Relaxed point defects in Ca2TiO4 (I4/mmm)

Each is one defect in a periodic cell, named by the atoms that it adds and removes. Nearby atoms may have rearranged, and its site needn't be the most stable one. Unless it was free, the lattice is the bulk crystal's, which may come from another functional.

F in place of one O atom (Ca18FO35Ti9, charge +1), loosely relaxed in r2SCAN:
63
Lattice="-5.7262 -5.7262 -5.9434 -5.7262 5.7262 -5.9434 5.7262 -5.7262 -5.9434" pbc="T T T"
O -3.948 -3.931 -13.852
Ca -1.956 -9.494 -13.642
Ca -2.132 -5.737 -13.641
Ca -5.721 -2.142 -13.649
Ca -1.955 -1.956 -13.639
Ca -5.727 -5.718 -13.484
O -1.907 -7.616 -11.973
O -1.909 -3.85 -12.012
O -7.603 -1.915 -12.002
O -3.849 -1.915 -11.975
Ti -3.806 -7.643 -11.81
Ti -7.641 -3.806 -11.783
Ti -3.807 -3.809 -11.799
O -3.84 -5.729 -11.735
O -5.725 -3.853 -11.691
O 0.007 -1.885 -11.678
O -9.568 0.008 -11.677
O -0.01 -9.569 -11.599
O -1.886 -0.01 -11.603
Ca -1.894 -1.959 -10.162
Ca -9.526 -1.901 -10.167
Ca -1.796 -5.708 -10.138
Ca -5.74 -1.778 -10.125
O -0.002 -7.371 -9.952
O -0.008 -4.021 -9.96
O -7.429 0.005 -9.961
O -4.075 0.006 -9.953
O -3.621 -3.68 -9.92
O -7.819 -3.631 -9.915
F 0.062 -0.075 -9.74
O -5.752 -5.697 -7.864
O -2.315 -5.735 -7.937
O 2.323 -5.729 -7.917
O -5.72 -2.323 -7.914
O -1.797 -1.772 -7.904
O 1.809 -1.81 -7.904
O -1.772 1.765 -7.907
O -5.721 2.31 -7.936
Ca -3.766 -3.769 -7.696
Ca 0.007 -3.599 -7.695
Ca -3.594 -0.009 -7.702
Ca -3.768 3.764 -7.691
O 0.004 -5.733 -6.346
O -5.723 -0.004 -6.339
Ti -1.899 -5.727 -6.084
O -1.87 -3.818 -6.062
Ti -5.72 1.905 -6.08
O -3.811 1.867 -6.053
Ti -5.731 -5.718 -6.032
Ti 1.913 -5.73 -6.049
O 1.887 -3.819 -6.036
Ti -5.723 -1.908 -6.045
O -3.812 -1.898 -6.025
Ti -1.918 -1.918 -5.856
O 0.003 -1.884 -5.8
O -1.885 -0.004 -5.745
Ca -0.008 -3.927 -4.196
Ca -3.773 -3.813 -4.224
Ca 3.773 -3.786 -4.22
Ca -3.945 0.014 -4.182
Ca 0.024 -0.023 -4.202
O -2.031 -2.103 -3.973
O 2.043 -2.048 -3.974

F in place of one O atom (Ca18FO35Ti9, charge +1), relaxed in HSE06:
63
Lattice="-5.7262 -5.7262 -5.9434 -5.7262 5.7262 -5.9434 5.7262 -5.7262 -5.9434" pbc="T T T"
O -3.915 -7.532 -13.841
O -3.949 -3.926 -13.845
Ca -1.953 -9.491 -13.65
Ca -2.119 -5.731 -13.637
Ca -5.722 -2.127 -13.646
Ca -1.951 -1.952 -13.645
Ca -5.729 -5.714 -13.49
O -1.907 -7.619 -11.971
O -1.909 -3.845 -12.008
O -7.608 -1.915 -12.001
O -3.844 -1.914 -11.976
Ti -3.806 -7.643 -11.812
Ti -7.643 -3.807 -11.786
Ti -3.807 -3.807 -11.799
O -3.834 -5.728 -11.738
O -5.725 -3.848 -11.693
O 0.007 -1.883 -11.689
O -9.572 0.007 -11.686
O -0.008 -9.574 -11.608
O -1.882 -0.01 -11.615
Ca -1.899 -1.963 -10.167
Ca -9.526 -1.91 -10.17
Ca -1.8 -5.714 -10.128
Ca -5.739 -1.787 -10.117
O -0.002 -7.38 -9.956
O -0.008 -4.018 -9.964
O -7.435 0 -9.965
O -4.071 0.003 -9.959
O -3.625 -3.683 -9.929
F 0.062 -0.078 -9.744
O -5.752 -5.694 -7.86
O -2.295 -5.732 -7.921
O 2.308 -5.727 -7.904
O -5.719 -2.304 -7.901
O -1.8 -1.773 -7.899
O -1.773 1.772 -7.904
O -5.72 2.291 -7.921
Ca -3.768 -3.77 -7.702
Ca 0.008 -3.605 -7.692
Ca -3.602 -0.005 -7.702
Ca -3.772 3.772 -7.696
O 0.002 -5.731 -6.323
O -5.723 -0.005 -6.317
Ti -1.902 -5.728 -6.078
O -1.875 -3.819 -6.061
Ti -5.721 1.906 -6.075
O -3.813 1.873 -6.054
Ti -5.73 -5.72 -6.041
Ti 1.913 -5.73 -6.045
O 1.892 -3.819 -6.035
Ti -5.723 -1.91 -6.039
O -3.813 -1.902 -6.027
Ti -1.917 -1.918 -5.858
O 0.003 -1.888 -5.804
O -1.889 -0.004 -5.749
Ca -0.009 -3.925 -4.187
Ca -3.769 -3.815 -4.227
Ca 3.77 -3.787 -4.226
Ca -3.939 0.012 -4.176
Ca 0.024 -0.03 -4.219
O -2.03 -2.103 -3.984
O 2.041 -2.05 -3.984
O -2.091 2.092 -3.985

F in place of one O atom (Ca18FO35Ti9, atomic moments summing to 0.8 μB), relaxed in HSE06:
63
Lattice="-5.7262 -5.7262 -5.9434 -5.7262 5.7262 -5.9434 5.7262 -5.7262 -5.9434" pbc="T T T"
O -3.915 -7.527 -13.85
O -3.968 -3.95 -13.861
Ca -2.121 -5.733 -13.637
Ca -5.72 -2.135 -13.647
Ca -1.949 -1.948 -13.643
Ca -5.73 -5.72 -13.498
O -1.905 -7.63 -11.974
O -1.907 -3.83 -12.023
O -7.623 -1.916 -12.024
O -3.83 -1.915 -11.996
Ti -3.809 -3.811 -11.799
O -3.822 -5.728 -11.732
O -5.725 -3.832 -11.679
O 0.012 -1.882 -11.725
O -9.574 0.009 -11.707
O -0.008 -9.578 -11.599
O -1.878 -0.014 -11.615
Ca -1.883 -1.98 -10.181
Ca -9.529 -1.912 -10.184
Ca -1.793 -5.713 -10.147
Ca -5.744 -1.785 -10.129
O -0.01 -4.003 -9.962
O -7.444 -0.005 -9.964
O -4.079 0.001 -9.956
O 0.001 -7.37 -9.948
O -3.616 -3.675 -9.924
O -7.828 -3.622 -9.926
F 0.082 -0.124 -9.751
O -5.724 2.27 -7.951
O -5.759 -5.684 -7.879
O -2.285 -5.728 -7.949
O 2.303 -5.723 -7.926
O -5.725 -2.304 -7.918
O -1.793 -1.766 -7.912
O -1.752 1.746 -7.921
Ca -3.774 -3.777 -7.702
Ca 3.768 -3.769 -7.708
Ca 0.013 -3.611 -7.691
Ca -3.597 -0.01 -7.705
Ca -3.786 3.78 -7.692
O 0.002 -5.732 -6.321
O -5.724 -0.007 -6.313
Ti -1.905 -5.732 -6.096
Ti 1.913 -5.735 -6.05
O -1.885 -3.822 -6.074
Ti -5.721 1.902 -6.099
O -3.813 1.883 -6.075
O 1.906 -3.822 -6.039
Ti -5.723 -1.918 -6.045
O -3.814 -1.913 -6.037
Ti -1.915 -1.918 -5.863
Ti 1.918 -1.918 -5.871
O 0.003 -1.898 -5.803
Ti -1.917 1.913 -5.846
O -1.902 -0.004 -5.735
Ca -0.015 -3.931 -4.205
Ca -3.756 -3.817 -4.241
Ca 3.758 -3.78 -4.239
Ca -3.945 0.016 -4.189
Ca 0.024 -0.037 -4.224
O -2.031 -2.109 -3.979
O 2.036 -2.049 -3.975
Ti -0.006 0.007 -0.105

Ni in place of one Ti atom (Ca18NiO36Ti8), loosely relaxed in r2SCAN:
63
Lattice="-5.7262 -5.7262 -5.9434 -5.7262 5.7262 -5.9434 5.7262 -5.7262 -5.9434" pbc="T T T"
O -4.041 -3.951 -13.89
O -7.685 -3.762 -13.827
Ca -1.908 -9.539 -13.604
Ca -1.89 -5.795 -13.636
Ca -9.518 -1.918 -13.599
Ca -5.792 -1.94 -13.627
Ca -1.823 -1.764 -13.605
O -1.906 -3.752 -12.13
O -3.806 -1.914 -12.054
Ti -3.797 -3.813 -12.01
O -3.7 -5.738 -11.919
O -0.082 -5.745 -11.894
O -5.731 -3.837 -11.855
Ti -7.623 -0.001 -11.875
Ti -3.803 0.014 -11.863
Ti -3.809 -7.625 -11.793
O -5.738 -0.105 -11.823
O -1.915 -7.775 -11.715
O -7.698 -1.927 -11.687
Ca -5.595 -1.962 -10.154
Ca -1.896 -1.91 -10.178
Ca -9.625 -1.777 -10.166
Ca -5.698 -5.715 -10.146
Ca -1.931 -5.66 -10.136
O 0 -0.005 -9.978
O 0.189 -7.638 -9.94
O -3.945 -7.478 -9.882
O -3.773 -3.801 -9.95
O -0.229 -3.822 -9.944
O -3.741 -0.226 -9.917
O -7.726 0.193 -9.924
O -1.725 -1.825 -7.953
O -1.904 -5.924 -7.889
O 1.901 -5.549 -7.884
O 1.938 -2.013 -7.884
O -5.936 -1.926 -7.917
O -5.508 1.895 -7.91
Ca -3.9 -3.934 -7.662
Ca 0.092 -3.757 -7.7
Ca -0.014 -0.002 -7.682
Ca -3.802 0.113 -7.689
O -3.825 -1.945 -6.155
O -1.852 -3.829 -6.104
Ti -1.904 -1.898 -6.059
Ni -5.722 -5.722 -5.955
O -3.887 -5.729 -5.975
O 3.875 -5.694 -5.951
O -5.696 -3.897 -5.95
O -1.976 -0.008 -5.979
Ti -5.722 -1.917 -5.949
O -0.002 -1.827 -5.913
Ti -5.724 1.942 -5.942
O -5.726 3.88 -5.949
O -3.841 1.887 -5.76
Ti -1.906 1.905 -5.835
O 1.795 -3.836 -5.738
Ca 3.923 -3.931 -4.22
Ca -3.824 -3.818 -4.232
Ca -0.114 -3.727 -4.198
Ca -3.769 -0.083 -4.192
O -1.991 -1.98 -3.995
O -1.796 1.707 -3.937
O -0.01 0 -1.92

Ni in place of one Ti atom (Ca18NiO36Ti8, charge -1, atomic moments summing to 1 μB), loosely relaxed in r2SCAN:
63
Lattice="-5.7262 -5.7262 -5.9434 -5.7262 5.7262 -5.9434 5.7262 -5.7262 -5.9434" pbc="T T T"
O -4.305 -3.773 -13.905
O -7.646 -3.577 -13.769
Ca -5.758 -1.864 -13.661
Ca -1.926 -6.003 -13.646
Ca -9.486 -1.888 -13.613
O -1.921 -3.879 -12.453
O -3.764 -5.741 -12.103
Ti -3.78 -3.827 -12.103
O -3.665 -1.917 -11.983
Ni -0.007 -0.001 -11.877
O -1.914 -7.8 -11.789
O -0.208 -1.912 -11.838
O -9.516 -0.165 -11.847
Ti -3.804 0.028 -11.832
Ti -7.625 -3.8 -11.709
O -5.712 -3.814 -11.703
O -5.726 -0.159 -11.652
Ti -7.643 -0.052 -11.733
O -7.627 -1.952 -11.292
Ca -1.752 -9.659 -10.162
Ca 1.635 -1.843 -10.181
Ca -1.891 -5.735 -10.116
Ca -5.579 -5.634 -10.117
Ca -5.422 -1.988 -10.142
Ca -1.904 -1.945 -10.133
O 0.167 -7.491 -10.026
O -3.632 -3.876 -9.953
O -0.274 -3.929 -10.028
O -0.088 -0.013 -9.967
O -3.735 -7.255 -9.896
O -3.596 -0.26 -9.862
O -7.739 0.418 -9.821
O -6.062 -2.064 -8.003
O -5.345 2.08 -7.983
O 1.716 -5.604 -7.85
O 1.878 -2.124 -7.885
O -1.443 -1.959 -7.938
O -1.82 -5.95 -7.792
O -5.639 -5.753 -7.839
Ca 3.925 -7.389 -7.669
Ca 0.005 -3.858 -7.719
Ca 3.773 -3.784 -7.715
Ca -0.026 0.002 -7.668
Ca -3.806 0.256 -7.685
Ca -3.844 -4.06 -7.619
O -3.802 -1.891 -6.396
O -5.754 -0.014 -6.186
O -1.991 0.016 -6.187
O 3.779 -5.478 -6.073
O -1.883 -3.839 -6.088
Ti -1.918 -1.886 -6.093
Ti -5.698 -1.957 -6.027
Ti -5.773 1.923 -6.04
O -5.53 -3.826 -5.888
Ti 1.885 -1.93 -5.818
O -3.853 1.971 -5.758
O -0.022 -1.767 -5.698
O 1.684 -3.809 -5.601
Ca -3.805 -3.77 -4.205
Ca -0.259 -3.724 -4.187
Ca -3.801 -0.059 -4.204
O -2.165 -1.95 -4.028
O -1.895 1.373 -3.933

Ni in place of one Ti atom (Ca18NiO36Ti8, charge -2), loosely relaxed in r2SCAN:
63
Lattice="-5.7262 -5.7262 -5.9434 -5.7262 5.7262 -5.9434 5.7262 -5.7262 -5.9434" pbc="T T T"
O -5.646 -5.781 -15.925
O -7.083 -3.784 -13.889
O -3.802 -3.502 -13.771
Ca -1.983 -5.433 -13.624
Ca -5.685 -1.854 -13.634
Ca -1.965 -1.901 -13.634
O -1.932 -7.429 -12.265
O -3.898 -5.686 -12.188
Ti -3.797 -7.595 -12.053
O -7.777 -1.896 -12.001
O -1.953 -0.327 -11.88
O -0.381 -9.505 -11.823
O -1.884 -3.777 -11.754
Ti -7.663 0.028 -11.78
Ti -3.848 -3.784 -11.722
Ti -3.782 -0.037 -11.696
O -5.76 -3.788 -11.626
O -5.72 -0.063 -11.619
O -3.883 -1.949 -11.272
Ca 1.638 -9.648 -10.161
Ca -1.845 -5.756 -10.155
Ca -1.588 -1.91 -10.205
Ca -1.948 -9.409 -10.108
Ca -5.739 -5.696 -10.14
Ca -6.048 -1.968 -10.144
O -0.11 -7.488 -9.996
O 0.211 -3.934 -10.028
O -3.59 -7.613 -9.946
O -3.755 -4.362 -9.891
O -7.866 -0.318 -9.836
O -3.672 0.431 -9.798
O -5.394 -2.092 -8.003
O -6.151 2.046 -8.02
O -1.853 -2.106 -7.898
O 1.473 -2.021 -7.938
O 1.797 -5.866 -7.797
O -1.726 -5.574 -7.837
Ca -3.887 -7.321 -7.655
Ca 3.828 -4.136 -7.652
Ca 0.023 -3.907 -7.691
Ca -3.677 -3.771 -7.74
Ca -3.764 -0.301 -7.695
Ca -0.075 -0.117 -7.707
O -3.783 1.85 -6.589
O -5.618 -0.01 -6.18
O -1.949 -0.025 -6.162
O -3.771 -5.366 -6.06
Ti -5.741 -1.964 -6.068
Ti -5.676 1.918 -6.107
Ti -1.952 1.891 -6.144
O 2.016 -3.819 -6.033
O -3.813 -2.117 -5.858
O -5.425 3.769 -5.937
Ti -1.89 -1.945 -5.75
O 0.023 -1.849 -5.699
O -1.722 -3.799 -5.517
Ca 0.285 -3.736 -4.193
Ca -3.895 -0.008 -4.184
Ca -3.833 3.74 -4.192
O -2.178 1.881 -4.042
O -1.994 -1.46 -3.943
O -0.079 -0.015 -1.918
Ni -0.001 -0.004 -0.007

Ni in place of one Ti atom (Ca18NiO36Ti8, charge -4), loosely relaxed in r2SCAN:
63
Lattice="-5.7262 -5.7262 -5.9434 -5.7262 5.7262 -5.9434 5.7262 -5.7262 -5.9434" pbc="T T T"
Ca -7.395 -4.05 -16.042
O -3.428 -7.749 -14.002
O -4.265 -3.636 -13.92
O -7.612 -3.521 -13.695
Ca -9.596 -1.78 -13.704
Ca -1.824 -6.018 -13.638
Ca -5.799 -1.884 -13.606
Ca -5.723 -5.429 -13.468
O -1.882 -3.862 -12.6
O -3.711 -5.746 -12.125
Ti -3.685 -3.807 -12.024
O -1.885 -7.884 -11.861
O -0.286 -1.89 -11.917
Ti 0.034 -7.702 -11.784
O -3.532 -1.888 -11.824
O -5.734 -0.18 -11.808
Ti -7.643 -3.748 -11.665
O -5.673 -3.745 -11.658
O -9.544 -0.283 -11.694
Ti -7.681 -0.065 -11.634
O -7.59 -1.941 -11.109
Ca -1.961 -5.841 -10.159
Ca -5.382 -1.907 -10.182
O -3.459 -3.932 -10.072
Ca -1.888 -1.924 -10.067
Ca 1.433 -1.862 -10.117
O -0.226 -7.445 -9.884
O -0.227 -3.866 -9.93
O -3.697 0.05 -9.929
O -7.533 0.491 -9.783
O -0.401 -0.292 -9.517
O -5.454 -5.754 -8.201
O -5.218 1.996 -7.973
O 1.727 -5.875 -7.937
O -5.716 -2.077 -7.936
O -2.52 -2.046 -7.906
O -1.969 -5.932 -7.817
Ca -7.472 -3.724 -7.78
Ca 3.997 -7.263 -7.732
Ca -3.861 -4.074 -7.718
Ca -3.775 0.096 -7.657
Ca -0.152 -4.127 -7.633
O -0.035 -1.856 -6.415
O -1.905 0.025 -6.2
O 3.84 -5.332 -6.145
O -1.97 -3.869 -6.072
O 1.615 -3.839 -6.061
Ti 1.893 -1.979 -6.108
Ti -1.959 -1.892 -6.127
O -5.77 -0.002 -6.098
Ti -5.759 1.955 -6.138
Ti 1.976 -5.711 -5.98
Ni -5.694 -5.686 -5.923
O -5.329 -3.823 -5.727
O -3.854 2.021 -5.729
O -3.789 -1.725 -5.556
Ca -0.018 -0.126 -4.374
Ca 0.028 -3.733 -4.224
Ca -3.537 -3.637 -4.158
O 1.783 -1.83 -4.162
Ca -4.002 0.15 -4.217
O -1.591 -2.007 -4.035
O -1.948 1.288 -3.929

Nb in place of one Ti atom (Ca18NbO36Ti8, charge +1), loosely relaxed in r2SCAN:
63
Lattice="-5.7262 -5.7262 -5.9434 -5.7262 5.7262 -5.9434 5.7262 -5.7262 -5.9434" pbc="T T T"
O -7.422 -3.684 -13.874
O -4.01 -3.603 -13.873
Ca -5.73 -1.867 -13.648
Ca -9.157 -1.819 -13.63
Ca -2.297 -1.822 -13.643
O -3.424 -5.715 -12.109
O -1.894 -7.862 -12.047
Ti -3.828 -7.591 -11.985
Ti -3.818 -3.883 -11.968
O -1.903 -3.503 -12.038
O -0.012 -5.704 -11.882
O -7.414 -1.912 -11.853
Ti -0.02 -7.682 -11.779
O -4.038 -1.902 -11.795
O -5.721 -4.142 -11.744
Ti -7.525 -0.007 -11.689
Ti -3.922 -0.007 -11.635
O 0.009 -9.567 -11.358
O -5.728 0.011 -11.08
Ca -1.841 -5.623 -10.128
O -0.008 -3.703 -10.095
Ca -5.732 -2.262 -10.12
Ca -1.923 -2.02 -10.121
O -0.008 -0.505 -10.074
Ca -5.675 -5.761 -10.032
O -3.664 -3.899 -9.97
O -3.775 -7.468 -9.923
O -0.174 -7.332 -9.92
O -8.168 -0.12 -9.884
O -3.278 -0.02 -9.871
O -5.764 1.43 -8.05
O -5.769 -4.977 -7.927
O 1.801 -2.151 -7.908
O -5.564 -1.891 -7.881
O -1.637 -5.661 -7.763
O 1.654 -5.674 -7.818
O -1.883 -2.095 -7.845
Ca -7.419 -0.223 -7.779
Ca -0.193 -0.003 -7.782
Ca 3.539 -3.913 -7.722
Ca -0.037 -3.813 -7.736
Ca -3.729 -3.739 -7.689
Ca -3.968 -0.126 -7.737
O -5.692 3.875 -6.785
O -3.757 -5.673 -6.168
O 3.747 -5.738 -6.165
Ti -5.756 1.932 -6.203
O -2.215 0.009 -6.146
O -3.838 2.151 -6.136
Ti -1.94 1.857 -5.978
Ti -1.923 -1.877 -5.896
O 0.017 -1.554 -5.949
O 1.734 -3.792 -5.779
O -3.815 -2.063 -5.793
O -1.718 -3.787 -5.715
Ca -3.728 -3.906 -4.197
Ca 3.687 -3.708 -4.212
Ca -3.99 0.097 -4.21
Ca -3.856 3.702 -4.205
Ca 0.033 -3.481 -4.146
O -2.114 1.862 -4.042
O -1.756 -1.703 -3.933
Nb -0.015 -0.023 -0.147

Nb in place of one Ti atom (Ca18NbO36Ti8, atomic moments summing to 0.8 μB), loosely relaxed in HSE06:
63
Lattice="-5.7262 -5.7262 -5.9434 -5.7262 5.7262 -5.9434 5.7262 -5.7262 -5.9434" pbc="T T T"
O -3.788 -7.636 -13.856
O -3.817 -3.781 -13.854
Ca -1.948 -9.491 -13.63
Ca -5.715 -5.732 -13.604
Ca -1.88 -5.741 -13.628
Ca -1.999 -1.966 -13.63
Ca -5.711 -1.909 -13.623
O 0.01 -9.509 -11.871
Ti -3.816 -7.635 -11.898
O -1.909 -7.638 -11.88
Ti 0.002 -7.611 -11.857
O -3.817 -5.726 -11.875
O -5.724 -3.84 -11.877
Ti -3.815 -3.821 -11.886
O -1.91 -3.815 -11.912
O -7.624 -1.914 -11.908
O -3.829 -1.911 -11.865
O -5.725 -0.005 -11.873
Ti -3.844 -0.002 -11.883
O -1.94 0 -11.885
O -0.008 -5.726 -11.844
Ca -5.719 -5.731 -10.181
Ca -1.909 -5.719 -10.152
Ca -9.451 -1.967 -10.14
Ca -1.955 -1.997 -10.139
Ca -5.742 -1.912 -10.149
O 0.008 -7.618 -9.911
O -7.652 -3.758 -9.914
O -3.772 -3.795 -9.916
O -0.032 -3.756 -9.927
O -7.659 -0.015 -9.926
O -3.813 0.044 -9.923
O 0.01 -0.032 -9.907
O 1.902 -5.754 -7.914
O -1.88 -5.719 -7.917
O -5.754 -5.642 -7.949
O -5.716 -1.869 -7.904
O -1.937 -1.924 -7.908
O -5.7 1.837 -7.916
O -1.933 1.917 -7.909
Ca -0.001 -3.809 -7.686
Ca -3.768 -3.743 -7.688
Ca -3.849 -0.008 -7.684
Ca -3.734 3.724 -7.687
O -3.784 -5.725 -5.976
Ti -1.877 -5.727 -5.961
O 1.896 -3.815 -5.977
O 0.003 -1.889 -5.953
O -5.717 3.787 -6.035
O -1.894 -3.815 -5.945
O -3.81 -1.897 -5.934
Ti -1.902 -1.908 -5.948
O -1.891 0 -5.916
Ti -5.723 1.88 -5.949
O -3.812 1.894 -5.925
Ti -1.904 1.903 -5.945
Ca -3.727 -3.767 -4.197
Ca 0.013 -3.815 -4.208
Ca 3.727 -3.782 -4.197
Ca -3.809 -0.016 -4.21
O 1.923 -1.958 -3.975
O -1.925 -1.947 -3.97
Nb 0.003 -0.002 -0.009

Nb in place of one Ti atom (Ca18NbO36Ti8, charge +1), loosely relaxed in HSE06:
63
Lattice="-5.7262 -5.7262 -5.9434 -5.7262 5.7262 -5.9434 5.7262 -5.7262 -5.9434" pbc="T T T"
O -7.431 -3.691 -13.863
O -4.012 -3.609 -13.863
Ca -5.739 -1.858 -13.653
Ca -9.168 -1.828 -13.627
Ca -2.282 -1.831 -13.639
O -3.459 -5.716 -12.102
O -1.894 -7.841 -12.034
Ti -3.828 -7.595 -11.982
Ti -3.821 -3.88 -11.964
O -1.901 -3.536 -12.041
O -0.012 -5.703 -11.879
Ti -0.023 -7.674 -11.781
O -7.432 -1.911 -11.85
O -4.023 -1.903 -11.801
O -5.723 -4.126 -11.744
Ti -7.535 -0.007 -11.699
Ti -3.917 -0.008 -11.65
O 0.009 -9.561 -11.384
O -5.729 0.013 -11.148
Ca -1.845 -5.63 -10.127
O -0.009 -3.697 -10.093
Ca -5.728 -2.244 -10.123
Ca -1.926 -2.018 -10.118
O -0.009 -0.478 -10.069
Ca -5.679 -5.765 -10.046
O -3.662 -3.9 -9.978
O -3.789 -7.481 -9.923
O -0.153 -7.334 -9.93
O -8.143 -0.105 -9.893
O -3.302 -0.013 -9.887
O -5.748 1.452 -8.04
O -5.761 -5.016 -7.927
O 1.814 -2.142 -7.895
O -5.578 -1.882 -7.876
O -1.646 -5.657 -7.764
O 1.661 -5.674 -7.814
O -1.892 -2.088 -7.838
Ca -7.434 -0.188 -7.768
Ca -0.171 -0.007 -7.77
Ca 3.565 -3.909 -7.721
Ca -0.033 -3.814 -7.736
Ca -3.736 -3.748 -7.701
Ca -3.96 -0.125 -7.739
O -5.693 3.867 -6.726
O -3.764 -5.684 -6.165
O 3.755 -5.746 -6.164
Ti -5.753 1.923 -6.196
O -2.198 0.008 -6.136
O -3.836 2.131 -6.126
Ti -1.941 1.858 -5.973
Ti -1.931 -1.881 -5.899
O 0.016 -1.588 -5.949
O 1.755 -3.795 -5.782
O -3.816 -2.057 -5.797
O -1.741 -3.791 -5.729
Ca -3.734 -3.903 -4.193
Ca 3.697 -3.708 -4.206
Ca 0.024 -3.495 -4.16
Ca -3.985 0.106 -4.205
Ca -3.858 3.715 -4.196
O -2.099 1.873 -4.043
O -1.765 -1.717 -3.941
Nb -0.014 -0.017 -0.142

One interstitial H atom (Ca18HO36Ti9, charge +1), loosely relaxed in r2SCAN:
64
Lattice="-5.7262 -5.7262 -5.9434 -5.7262 5.7262 -5.9434 5.7262 -5.7262 -5.9434" pbc="T T T"
Ti -5.722 -5.654 -17.626
O -5.722 -5.223 -15.86
O -3.742 -3.469 -13.812
O -7.683 -3.447 -13.825
Ca -5.727 -1.832 -13.668
Ca -1.744 -5.571 -13.638
Ca -9.5 -1.837 -13.608
Ca -1.953 -1.839 -13.607
O -3.637 -5.712 -12.156
O -1.904 -7.818 -12.039
O -5.725 -4.022 -11.977
Ti -7.639 -3.794 -11.981
Ti -3.814 -3.793 -11.957
Ti -3.795 -7.578 -11.919
O -0.009 -5.725 -11.853
O -1.906 -3.725 -11.801
Ti -0.002 -3.762 -11.742
Ti -7.607 0.017 -11.654
Ti -3.855 0.018 -11.657
O -7.517 -1.911 -11.649
O -3.937 -1.911 -11.641
O 0.007 -1.841 -11.514
O -5.728 0.007 -11.284
Ca -5.738 -5.665 -10.24
Ca -1.936 -9.39 -10.108
O 0.011 -7.773 -10.078
Ca -1.876 -5.721 -10.114
Ca -5.732 -2.194 -10.091
Ca -9.426 -1.972 -10.119
Ca -2.019 -1.926 -10.121
O -3.663 -7.487 -9.96
O -3.903 -3.997 -9.882
O 0.038 -4.013 -9.873
O -8.12 0.071 -9.825
O -3.345 0.085 -9.818
O -5.735 -1.466 -8.018
H -5.72 -5.194 -7.862
O -1.691 -2.118 -7.922
O 1.698 -2.106 -7.917
O -5.751 2.017 -7.87
O -1.707 -5.738 -7.779
O 1.717 -5.747 -7.771
Ca 0.013 -0.143 -7.705
Ca -3.995 0.144 -7.688
Ca -3.494 -3.904 -7.643
Ca 0.001 -3.866 -7.631
Ca 3.498 -3.908 -7.64
O -5.724 -3.91 -6.615
O -2.071 0.016 -6.234
O -3.83 -5.735 -6.081
O 3.834 -5.74 -6.062
O -3.82 -2.073 -6.112
Ti -5.729 -1.934 -6.131
Ti -1.929 -1.851 -5.982
O -3.821 1.992 -5.919
O -1.781 -3.802 -5.81
O 1.78 -3.805 -5.82
O 0.002 -1.717 -5.807
Ca -3.786 -3.656 -4.161
Ca 0.004 -3.545 -4.191
Ca -3.852 0.006 -4.17
O -2.066 -1.747 -4.022
O -1.858 1.735 -3.949
O -0.005 -0.424 -2.096

One interstitial H atom (Ca18HO36Ti9, charge -1), loosely relaxed in r2SCAN:
64
Lattice="-5.7262 -5.7262 -5.9434 -5.7262 5.7262 -5.9434 5.7262 -5.7262 -5.9434" pbc="T T T"
O -5.64 -5.475 -15.935
O -3.758 -7.279 -13.877
O -3.648 -3.816 -13.761
Ca -5.691 -5.698 -13.675
Ca -5.686 -1.941 -13.683
Ca -1.902 -5.675 -13.649
Ca -1.904 -1.973 -13.648
O -5.737 -3.796 -12.096
O -1.91 -7.722 -11.874
Ti -3.826 -3.822 -11.802
Ti 0.021 -3.825 -11.803
O -3.801 -5.73 -11.677
O -0.061 -5.73 -11.663
O -7.66 -1.93 -11.688
O -3.793 -1.899 -11.669
O -0.037 -1.906 -11.684
O -1.916 -3.809 -11.583
Ca -1.899 -9.543 -10.16
Ca -1.923 -5.757 -10.121
Ca -5.787 -1.957 -10.148
Ca -9.499 -1.941 -10.139
Ca -1.902 -1.881 -10.116
O 0.078 -7.912 -9.992
O -7.644 0.201 -10.001
O -3.88 0.279 -9.993
O -7.629 -3.806 -9.884
O -4.33 -3.82 -9.883
O 0.509 -3.809 -9.881
H -1.918 -3.823 -8.979
O -1.889 -6.194 -7.935
O 1.967 -6.08 -7.934
O -5.779 -1.568 -7.937
O -1.9 -1.446 -7.931
O -1.918 1.899 -7.928
O -5.907 1.902 -7.819
Ca -3.757 -3.807 -7.747
Ca -0.081 -3.83 -7.745
Ca 3.826 -3.829 -7.672
Ca -3.825 0.03 -7.74
Ca -3.824 3.776 -7.734
O -5.686 -3.813 -6.323
O 1.867 -3.816 -6.348
O -1.927 -3.815 -6.249
O -3.816 1.893 -6.152
O -3.814 -5.717 -6.076
O -3.813 -1.876 -6.058
Ti -1.906 -5.762 -6.004
Ti -5.71 -5.729 -5.989
O -0.007 -5.709 -6.044
Ti 1.905 -5.725 -5.981
Ti -5.711 -1.916 -5.986
Ti -1.902 -1.886 -5.998
O -0.006 -1.917 -6.049
Ti 1.903 -1.926 -5.993
Ti -1.903 1.904 -5.996
O 3.819 -5.623 -5.926
O -1.898 0.023 -5.728
Ca -3.767 -3.822 -4.201
Ca -0.043 -3.823 -4.198
Ca -3.771 0.035 -4.204
Ca -0.04 0.028 -4.204
O -1.91 -2.124 -4.055
O 1.845 -2.176 -4.049
O -0.068 -0.342 -1.993
